Relaxed structures from a DFT study of one Sb atom on free-standing monolayer 1H-MoSe2 with one Se vacancy in the upper face

They can include metastable forms and reference structures, such as a clean host or a free molecule. Learned potentials proposed many of the starting structures, and made any amorphous part.

A slab (Mo27SbSe53, net moment 1 μB), relaxed in r2SCAN+rVV10:
81
Lattice="14.8664 8.5831 0 -14.8664 8.5831 0 0 0 17" pbc="T T F"
Se -4.961 2.863 6.676
Se -1.663 2.878 6.664
Se 1.642 2.857 6.67
Se 4.95 2.858 6.685
Se -6.608 5.726 6.674
Se -3.309 5.733 6.675
Se -0.004 5.725 6.679
Se 3.302 5.718 6.679
Se 6.609 5.719 6.683
Se 9.916 5.726 6.688
Se -11.56 8.578 6.661
Se -8.256 8.585 6.676
Se -4.957 8.592 6.681
Se -1.654 8.59 6.677
Se 1.652 8.578 6.675
Se 4.958 8.574 6.68
Se 8.261 8.58 6.681
Se 11.565 8.584 6.686
Se 14.855 8.58 6.685
Se -6.607 11.449 6.682
Se -0.002 11.442 6.677
Se 3.31 11.432 6.672
Se 6.61 11.438 6.675
Se -3.303 11.452 6.682
Se -1.647 14.316 6.687
Se 1.662 14.288 6.655
Se 4.959 14.3 6.677
Mo -1.642 0.987 8.339
Mo -6.611 3.819 8.334
Mo -3.311 3.823 8.33
Mo -0.024 3.812 8.333
Mo 3.291 3.812 8.335
Mo 6.606 3.813 8.341
Mo -8.257 6.677 8.334
Mo -4.96 6.682 8.335
Mo -1.656 6.684 8.334
Mo 1.651 6.674 8.337
Mo 4.954 6.668 8.34
Mo 8.258 6.675 8.342
Mo 11.563 6.684 8.346
Mo -13.226 9.511 8.305
Mo -9.916 9.525 8.332
Mo -6.611 9.541 8.339
Mo -3.304 9.543 8.339
Mo 0.003 9.534 8.335
Mo 3.304 9.529 8.334
Mo 6.608 9.533 8.337
Mo 9.908 9.543 8.337
Mo -4.955 12.4 8.342
Mo -1.647 12.399 8.337
Mo 1.659 12.392 8.327
Mo 4.959 12.389 8.332
Mo 3.29 15.247 8.327
Mo 0.049 15.26 8.329
Se 1.626 2.839 9.982
Se -4.96 2.868 9.991
Se -1.664 2.881 10.006
Se 4.946 2.854 9.99
Se -6.609 5.724 9.994
Se -3.308 5.729 9.991
Se -0.005 5.723 9.99
Se 3.297 5.715 9.997
Se 6.606 5.719 10
Se 9.911 5.724 10.001
Se -11.581 8.566 9.986
Se -8.263 8.581 9.995
Se -4.957 8.588 9.995
Se -1.651 8.587 9.994
Se 1.652 8.58 9.995
Se 4.955 8.578 9.995
Se 8.261 8.584 9.998
Se 11.569 8.597 9.999
Se -6.609 11.446 10
Se 0.005 11.442 9.99
Se 3.308 11.438 9.989
Se 6.609 11.442 9.993
Se -3.299 11.45 9.999
Se -1.631 14.319 9.991
Se 1.669 14.292 10.002
Se 4.954 14.301 9.985
Sb 14.845 8.579 10.345

A slab (Mo27SbSe53, net moment 1 μB), relaxed in r2SCAN+rVV10:
81
Lattice="14.8664 8.5831 0 -14.8664 8.5831 0 0 0 17" pbc="T T F"
Se -4.933 2.848 6.683
Se -1.627 2.85 6.663
Se 1.681 2.867 6.657
Se -9.899 5.714 6.687
Se -6.593 5.708 6.681
Se -3.287 5.71 6.675
Se 0.021 5.714 6.675
Se 3.328 5.722 6.67
Se 6.628 5.714 6.672
Se -14.839 8.566 6.683
Se -11.552 8.572 6.686
Se -8.246 8.569 6.679
Se -4.942 8.565 6.677
Se -1.636 8.568 6.672
Se 1.673 8.578 6.672
Se 4.977 8.58 6.677
Se 8.277 8.573 6.675
Se 11.584 8.566 6.663
Se -9.889 11.433 6.673
Se -6.593 11.427 6.672
Se -3.292 11.422 6.67
Se 0.02 11.429 6.673
Se 3.322 11.439 6.679
Se 6.626 11.437 6.681
Se -4.939 14.29 6.675
Se -1.643 14.276 6.657
Se 1.666 14.3 6.685
Mo -1.613 0.931 8.302
Mo 1.651 0.981 8.333
Mo -6.588 3.803 8.339
Mo -3.273 3.803 8.331
Mo 0.04 3.799 8.328
Mo 3.326 3.812 8.325
Mo -11.548 6.667 8.346
Mo -8.243 6.664 8.341
Mo -4.938 6.659 8.337
Mo -1.634 6.664 8.332
Mo 1.675 6.672 8.329
Mo 4.979 6.67 8.331
Mo 8.277 6.665 8.332
Mo -9.893 9.531 8.335
Mo -6.593 9.522 8.335
Mo -3.288 9.519 8.331
Mo 0.015 9.522 8.331
Mo 3.323 9.53 8.335
Mo 6.63 9.529 8.337
Mo 9.935 9.515 8.331
Mo -8.239 12.391 8.331
Mo -4.942 12.379 8.329
Mo -1.639 12.379 8.325
Mo 1.665 12.384 8.335
Mo 4.973 12.388 8.341
Mo -3.27 15.231 8.328
Mo -0.025 15.244 8.333
Se -4.928 2.844 9.988
Se -1.608 2.835 9.981
Se 1.678 2.871 10.002
Se -9.895 5.712 10
Se -6.589 5.709 9.998
Se -3.28 5.707 9.993
Se 0.023 5.712 9.984
Se 3.325 5.718 9.987
Se 6.627 5.713 9.991
Se -11.56 8.586 9.993
Se -8.246 8.574 9.996
Se -4.939 8.568 9.992
Se -1.635 8.569 9.991
Se 1.669 8.575 9.99
Se 4.976 8.575 9.992
Se 8.283 8.57 9.993
Se 11.606 8.557 9.981
Se -9.891 11.44 9.988
Se -6.592 11.432 9.99
Se -3.29 11.426 9.987
Se 0.013 11.428 9.988
Se 3.317 11.436 9.996
Se 6.628 11.434 9.998
Se -4.936 14.289 9.984
Se -1.648 14.277 10.002
Se 1.651 14.3 9.993
Sb -14.829 8.561 10.343

A slab (Mo27SbSe53, net moment 1 μB), relaxed in r2SCAN+rVV10:
81
Lattice="14.8664 8.5831 0 -14.8664 8.5831 0 0 0 17" pbc="T T F"
Sb 14.848 8.576 5.531
Se -4.971 2.868 8.136
Se -1.684 2.891 8.058
Se 1.663 2.856 8.085
Se 4.955 2.863 8.147
Se -6.613 5.727 8.148
Se -3.318 5.736 8.14
Se -0.004 5.729 8.131
Se 3.304 5.72 8.146
Se 9.904 5.721 8.135
Se -11.563 8.6 8.084
Se -8.263 8.589 8.146
Se -1.66 8.586 8.148
Se 1.651 8.58 8.148
Se 8.247 8.583 8.143
Se 11.536 8.594 8.079
Se 14.843 8.573 8.123
Se -3.312 11.438 8.143
Se -0.004 11.432 8.136
Se 3.306 11.429 8.14
Se 6.603 11.44 8.148
Se -1.656 14.282 8.08
Se 1.658 14.267 8.058
Se 4.958 14.302 8.13
Se 6.602 5.72 8.155
Se -4.965 8.588 8.159
Se 4.952 8.576 8.159
Se -6.614 11.444 8.155
Mo 1.608 0.929 9.697
Mo -1.643 1.001 9.674
Mo -0.011 3.78 9.747
Mo 0.046 15.249 9.675
Mo 3.266 15.271 9.746
Mo -6.613 3.818 9.802
Mo -3.298 3.812 9.779
Mo 3.284 3.8 9.789
Mo 6.601 3.813 9.811
Mo -8.271 6.681 9.799
Mo -4.963 6.676 9.81
Mo -1.659 6.671 9.796
Mo 1.648 6.667 9.799
Mo 4.949 6.667 9.814
Mo 8.262 6.679 9.802
Mo 11.588 6.693 9.754
Mo -9.936 9.531 9.789
Mo -6.62 9.54 9.814
Mo -3.307 9.542 9.811
Mo -0.002 9.534 9.802
Mo 3.298 9.534 9.81
Mo 6.607 9.536 9.811
Mo 9.917 9.538 9.78
Mo -4.954 12.403 9.802
Mo -1.65 12.407 9.78
Mo 1.651 12.409 9.779
Mo 4.946 12.398 9.796
Se -1.618 2.802 11.417
Se 1.59 2.775 11.409
Se -4.944 2.856 11.444
Se -0.007 5.681 11.431
Se 9.946 5.745 11.438
Se -11.67 8.575 11.41
Se 11.655 8.602 11.392
Se -0.001 11.461 11.444
Se 4.914 14.324 11.43
Se -1.591 14.381 11.392
Se 1.616 14.369 11.418
Se 4.931 2.849 11.455
Se -6.621 5.724 11.463
Se -3.301 5.706 11.455
Se 3.286 5.698 11.461
Se 6.611 5.722 11.468
Se -8.291 8.584 11.461
Se -4.962 8.586 11.469
Se -1.653 8.577 11.462
Se 1.644 8.574 11.464
Se 4.952 8.58 11.469
Se 8.28 8.587 11.458
Se -6.607 11.452 11.468
Se -3.292 11.465 11.458
Se 3.289 11.459 11.455
Se 6.599 11.451 11.461

A slab (Mo27SbSe53, net moment 1 μB), relaxed in r2SCAN+rVV10:
81
Lattice="14.8664 8.5831 0 -14.8664 8.5831 0 0 0 17" pbc="T T F"
Sb 1.751 16.154 5.292
Se -0.007 0.004 8.209
Se -1.671 2.84 8.326
Se 1.662 2.841 8.319
Se -11.572 8.608 8.322
Se 11.571 8.609 8.326
Se -1.631 14.305 8.319
Se 1.625 14.299 8.322
Se -4.963 2.864 8.38
Se 4.957 2.864 8.38
Se -9.914 5.723 8.365
Se -6.61 5.726 8.391
Se -3.31 5.718 8.386
Se -0.004 5.722 8.37
Se 3.304 5.717 8.385
Se 6.605 5.725 8.392
Se 9.909 5.724 8.37
Se -8.263 8.591 8.385
Se -4.958 8.585 8.399
Se -1.656 8.582 8.392
Se 1.65 8.582 8.392
Se 4.952 8.583 8.4
Se 8.259 8.589 8.386
Se -6.608 11.445 8.392
Se -3.3 11.445 8.385
Se -0.002 11.44 8.38
Se 3.294 11.443 8.385
Se 6.602 11.444 8.391
Mo -1.574 0.908 9.931
Mo 1.567 0.904 9.918
Mo 0 15.356 9.918
Mo -6.61 3.815 10.045
Mo -3.296 3.793 10.028
Mo -0.004 3.769 9.984
Mo 3.288 3.791 10.025
Mo 6.604 3.816 10.047
Mo -11.606 6.7 9.979
Mo -8.274 6.683 10.038
Mo -1.654 6.664 10.04
Mo 1.647 6.663 10.039
Mo 8.268 6.682 10.04
Mo 11.599 6.701 9.984
Mo -9.936 9.54 10.031
Mo -0.003 9.538 10.047
Mo 9.933 9.539 10.028
Mo -4.948 12.407 10.039
Mo -1.64 12.422 10.025
Mo 1.635 12.417 10.031
Mo 4.941 12.406 10.038
Mo -4.956 6.671 10.051
Mo 4.95 6.67 10.052
Mo -6.616 9.539 10.052
Mo -3.302 9.543 10.052
Mo 3.297 9.542 10.052
Mo 6.611 9.539 10.051
Se -1.6 2.763 11.64
Se 1.592 2.755 11.634
Se -11.683 8.585 11.635
Se 11.674 8.586 11.64
Se -1.591 14.408 11.634
Se 1.59 14.407 11.635
Se -4.944 2.853 11.694
Se 4.936 2.854 11.695
Se -6.622 5.725 11.701
Se -3.295 5.696 11.698
Se -0.003 5.669 11.673
Se 3.287 5.693 11.697
Se 6.615 5.725 11.703
Se 9.955 5.75 11.673
Se -9.962 5.751 11.669
Se -8.291 8.586 11.699
Se -4.958 8.584 11.708
Se -1.651 8.574 11.703
Se 1.645 8.573 11.703
Se 4.953 8.583 11.708
Se 8.286 8.587 11.698
Se -6.603 11.454 11.703
Se -3.287 11.472 11.697
Se -0.005 11.464 11.695
Se 3.285 11.469 11.699
Se 6.597 11.454 11.701

A slab (Mo27SbSe53, net moment 1 μB), relaxed in r2SCAN+rVV10:
81
Lattice="14.8664 8.5831 0 -14.8664 8.5831 0 0 0 17" pbc="T T F"
Se -0.503 14.904 5.825
Se 2.194 13.931 7.207
Se -0.135 0.536 7.333
Se -11.692 8.522 7.539
Se 1.665 3.039 7.59
Se -9.683 5.599 7.621
Se 4.922 2.856 7.729
Se -1.771 2.994 7.728
Se -8.284 8.555 7.734
Se 3.382 11.303 7.735
Se -0.08 11.373 7.695
Se -6.568 5.676 7.809
Se -3.341 5.732 7.827
Se 6.581 5.713 7.816
Se 9.878 5.713 7.846
Se -0.037 5.779 7.775
Se 3.302 5.758 7.79
Se -5.004 8.545 7.805
Se -1.702 8.566 7.812
Se 1.64 8.567 7.793
Se 4.973 8.551 7.826
Se 11.522 8.571 7.79
Se -6.645 11.428 7.798
Se -3.372 11.392 7.808
Se 6.666 11.363 7.801
Se 9.897 11.417 7.84
Se 8.258 8.553 7.855
Sb -1.476 14.393 8.015
Mo 0.878 15.675 8.199
Mo 1.512 1.147 9.129
Mo 3.452 15.085 9.146
Mo 1.617 12.391 9.21
Mo -1.629 1.076 9.291
Mo -10.006 9.492 9.323
Mo -0.023 3.826 9.368
Mo 3.262 3.808 9.393
Mo 6.547 3.784 9.438
Mo -8.264 6.644 9.409
Mo -6.672 9.505 9.437
Mo -0.013 9.532 9.436
Mo 5.004 12.373 9.388
Mo -3.333 3.828 9.49
Mo 8.215 6.641 9.503
Mo -4.982 6.659 9.488
Mo -1.677 6.674 9.473
Mo 1.631 6.67 9.45
Mo 4.934 6.659 9.482
Mo -3.373 9.493 9.474
Mo 3.297 9.499 9.457
Mo 6.606 9.505 9.502
Mo 9.917 9.528 9.506
Mo -1.7 12.222 9.501
Mo -5.001 12.366 9.476
Mo 8.254 12.368 9.49
Mo 11.448 6.719 9.554
Se 1.347 14.588 10.432
Se -11.798 8.489 10.771
Se 1.58 2.773 11.008
Se -8.395 8.567 11.039
Se -10.001 11.349 11.034
Se 3.227 11.529 10.984
Se 4.895 14.294 11.029
Se -1.6 2.831 11.072
Se -6.656 5.714 11.127
Se -0.013 5.688 11.093
Se 3.264 5.676 11.103
Se 6.551 5.664 11.139
Se -5.039 8.565 11.133
Se -1.668 8.589 11.117
Se 1.626 8.577 11.112
Se 4.925 8.57 11.15
Se 11.694 8.644 11.104
Se -6.683 11.403 11.104
Se 6.572 11.433 11.131
Se 0.067 11.48 11.057
Se -1.768 14.197 11.083
Se -3.318 5.726 11.153
Se 8.26 8.555 11.164
Se -3.389 11.366 11.156
Se 9.901 11.434 11.163
Se -5.035 14.255 11.175

A slab (Mo27SbSe53, net moment 1 μB), relaxed in r2SCAN+rVV10:
81
Lattice="14.8664 8.5831 0 -14.8664 8.5831 0 0 0 17" pbc="T T F"
Se -1.62 14.242 5.512
Sb -1.633 14.339 7.873
Se 0.017 0.018 7.965
Se -1.669 2.845 8.09
Se 1.668 2.84 8.1
Se -9.899 5.721 8.145
Se -0.002 5.72 8.144
Se 9.873 5.722 8.12
Se -11.563 8.608 8.102
Se 11.548 8.622 8.074
Se 0.012 11.43 8.143
Se 1.662 14.304 8.079
Se -4.965 2.867 8.152
Se 4.957 2.863 8.157
Se -6.605 5.724 8.168
Se -3.306 5.718 8.159
Se 3.301 5.715 8.164
Se 6.593 5.725 8.168
Se -8.26 8.589 8.161
Se -4.958 8.579 8.172
Se -1.654 8.58 8.173
Se 1.654 8.578 8.168
Se 4.95 8.584 8.177
Se 8.248 8.593 8.161
Se -6.61 11.444 8.168
Se -3.305 11.432 8.155
Se 3.298 11.446 8.166
Se 6.604 11.443 8.169
Mo 11.539 6.716 9.742
Mo -13.295 9.487 9.7
Mo 13.286 9.482 9.678
Mo 0.069 15.365 9.687
Mo -6.607 3.814 9.823
Mo -3.294 3.792 9.797
Mo 0 3.769 9.758
Mo 3.29 3.79 9.805
Mo 6.599 3.815 9.823
Mo -11.585 6.695 9.762
Mo -8.265 6.682 9.817
Mo -4.951 6.668 9.828
Mo -1.651 6.659 9.816
Mo 1.645 6.66 9.817
Mo 4.945 6.671 9.831
Mo 8.258 6.682 9.814
Mo -9.931 9.54 9.805
Mo -6.611 9.535 9.827
Mo -3.311 9.539 9.829
Mo 0.008 9.54 9.825
Mo 3.296 9.54 9.83
Mo 6.606 9.54 9.83
Mo 9.929 9.543 9.799
Mo -4.945 12.42 9.806
Mo -1.628 12.37 9.809
Mo 1.631 12.432 9.798
Mo 4.95 12.408 9.818
Se -1.592 14.41 11.333
Se -1.598 2.746 11.398
Se 1.591 2.755 11.415
Se -11.676 8.585 11.413
Se 11.678 8.591 11.409
Se 1.611 14.407 11.423
Se -4.939 2.853 11.469
Se 4.938 2.851 11.473
Se -9.946 5.749 11.453
Se -6.614 5.723 11.48
Se -3.29 5.689 11.474
Se -0.004 5.664 11.45
Se 3.285 5.692 11.476
Se 6.608 5.725 11.481
Se 9.937 5.749 11.452
Se -8.286 8.588 11.476
Se -4.958 8.579 11.488
Se -1.65 8.573 11.475
Se 1.648 8.569 11.482
Se 4.95 8.584 11.488
Se 8.285 8.59 11.472
Se -6.597 11.456 11.471
Se -3.291 11.466 11.478
Se 0.008 11.457 11.484
Se 3.281 11.474 11.468
Se 6.6 11.453 11.482

A slab (Mo27SbSe53, net moment 1 μB), relaxed in r2SCAN+rVV10:
81
Lattice="14.8664 8.5831 0 -14.8664 8.5831 0 0 0 17" pbc="T T F"
Se 11.425 8.54 6.711
Se 14.706 8.491 6.703
Se -1.759 14.208 6.711
Se -1.684 2.946 6.779
Se -6.578 5.664 6.843
Se -3.32 5.732 6.838
Se 9.838 5.68 6.83
Se 3.267 5.881 6.807
Se -8.14 8.473 6.807
Se 8.189 8.531 6.818
Se -1.682 8.598 6.829
Se 1.616 8.638 6.842
Se -3.385 11.41 6.817
Se -0.046 11.442 6.821
Se 3.304 11.426 6.838
Se 6.605 11.411 6.829
Se 9.886 11.406 6.822
Se 1.709 14.236 6.778
Se 1.598 2.977 6.942
Se 6.53 5.657 6.871
Se -0.021 5.796 6.859
Se -11.489 8.48 6.942
Se -4.954 8.561 6.852
Se 4.937 8.597 6.852
Se -6.703 11.411 6.871
Se 5.008 14.251 6.859
Se 4.766 2.752 7.024
Mo 12.994 9.591 8.339
Mo -0.063 15.042 8.339
Mo 11.541 6.664 8.427
Mo -3.332 3.808 8.478
Mo -0.106 3.927 8.534
Mo -8.187 6.607 8.529
Mo -4.954 6.648 8.509
Mo 8.196 6.643 8.495
Mo -1.683 6.716 8.505
Mo 4.926 6.713 8.529
Mo 1.628 6.773 8.529
Mo -6.59 9.494 8.529
Mo -3.321 9.535 8.499
Mo 6.597 9.523 8.499
Mo 9.851 9.475 8.458
Mo -0.045 9.563 8.493
Mo 3.28 9.553 8.509
Mo 8.259 12.347 8.493
Mo -5.016 12.361 8.495
Mo -1.736 12.377 8.457
Mo 1.632 12.378 8.478
Mo 4.975 12.351 8.505
Mo 3.347 15.112 8.534
Mo 6.532 3.772 8.552
Mo 3.198 4.18 8.583
Mo -9.647 9.264 8.583
Mo 2.87 1.657 8.682
Sb 0.57 0.329 9.113
Se -1.707 2.829 10.127
Se 9.897 5.714 10.116
Se 11.553 8.558 10.093
Se 9.901 11.38 10.13
Se -0.061 11.469 10.129
Se -1.678 14.31 10.093
Se 1.596 14.274 10.127
Se 4.804 2.774 10.173
Se -6.558 5.636 10.178
Se -3.312 5.7 10.158
Se 6.567 5.696 10.182
Se -0.054 5.82 10.189
Se 8.234 8.543 10.153
Se -4.922 8.557 10.172
Se -1.679 8.612 10.168
Se 4.949 8.625 10.172
Se 1.602 8.67 10.178
Se -6.651 11.423 10.182
Se -3.351 11.443 10.153
Se 3.28 11.448 10.157
Se 6.618 11.407 10.168
Se 5.012 14.21 10.188
Se 1.589 3.153 10.297
Se 3.278 5.948 10.286
Se -11.342 8.383 10.297
Se -8.076 8.448 10.286
